Relaxed structures: Ca2Ag

Films of Ca2Ag were cut with (100) or (101) faces. Each has the bulk's composition, and bare surfaces. The in-plane lattice was held at the bulk's, and all atoms relaxed.

The (100) surface of Ca2Ag (I4/mcm), 14.8 Å film, relaxed in r2SCAN:
24
Lattice="7.4799 0 0 0 6.663 0 0 0 26.6849" pbc="T T F"
Ca 5.723 0 6.432
Ca 1.757 3.331 6.432
Ag 3.74 1.666 8
Ag 3.74 4.997 8
Ca 1.241 0 8.866
Ca 6.239 3.331 8.866
Ca 5.096 0 10.216
Ca 2.383 3.331 10.216
Ag 0 1.666 11.448
Ag 0 4.997 11.448
Ca 2.403 0 12.758
Ca 5.077 3.331 12.758
Ca 6.143 0 13.927
Ca 1.337 3.331 13.927
Ag 3.74 1.666 15.237
Ag 3.74 4.997 15.237
Ca 1.356 0 16.469
Ca 6.123 3.331 16.469
Ca 4.981 0 17.818
Ca 2.499 3.331 17.818
Ag 0 1.666 18.684
Ag 0 4.997 18.684
Ca 1.983 0 20.253
Ca 5.497 3.331 20.253

The (100) surface of Ca2Ag (I4/mcm), 14.8 Å film, relaxed in PBEsol:
24
Lattice="7.3933 0 0 0 6.5247 0 0 0 26.6849" pbc="T T F"
Ca 5.701 0 6.523
Ca 1.692 3.262 6.523
Ag 3.697 1.631 8.041
Ag 3.697 4.894 8.041
Ca 1.222 0 8.943
Ca 6.172 3.262 8.943
Ca 5.028 0 10.251
Ca 2.365 3.262 10.251
Ag 0 1.631 11.474
Ag 0 4.894 11.474
Ca 2.388 0 12.768
Ca 5.005 3.262 12.768
Ca 6.085 0 13.917
Ca 1.308 3.262 13.917
Ag 3.697 1.631 15.21
Ag 3.697 4.894 15.21
Ca 1.332 0 16.434
Ca 6.062 3.262 16.434
Ca 4.918 0 17.742
Ca 2.475 3.262 17.742
Ag 0 1.631 18.644
Ag 0 4.894 18.644
Ca 2.004 0 20.162
Ca 5.389 3.262 20.162

The (101) surface of Ca2Ag (I4/mcm), 12.2 Å film, relaxed in r2SCAN:
15
Lattice="6.2508 -0.0127 0 -1.7633 5.9969 0 0 0 23.5137" pbc="T T F"
Ca 4.025 3.29 6.46
Ca 1.152 0.823 7.131
Ag 0.89 3.944 7.068
Ca 2.465 5.921 8.929
Ag 2.622 2.708 9.208
Ca -0.531 3.411 9.675
Ca 1.253 0.695 11.376
Ag 4.365 1.381 11.757
Ca 2.815 4.199 12.138
Ca -0.329 3.26 13.838
Ag 6.127 0.08 14.306
Ca 3.005 0.842 14.585
Ca 2.966 4.137 16.383
Ag -0.216 4.773 16.446
Ca 0.042 1.602 17.053

The (101) surface of Ca2Ag (I4/mcm), 12.2 Å film, relaxed in PBEsol:
15
Lattice="6.1623 -0.0005 0 -1.7267 5.9154 0 0 0 23.5137" pbc="T T F"
Ca 3.995 3.234 6.545
Ag 0.911 3.882 7.14
Ca 1.158 0.799 7.209
Ca 2.467 5.837 8.971
Ag 2.616 2.655 9.268
Ca -0.498 3.36 9.715
Ca 1.238 0.676 11.379
Ag 4.303 1.368 11.757
Ca 2.771 4.147 12.135
Ca -0.328 3.233 13.799
Ag 6.012 0.109 14.246
Ca 2.946 0.857 14.542
Ca 2.911 4.105 16.305
Ag -0.223 4.732 16.373
Ca 0.018 1.596 16.969
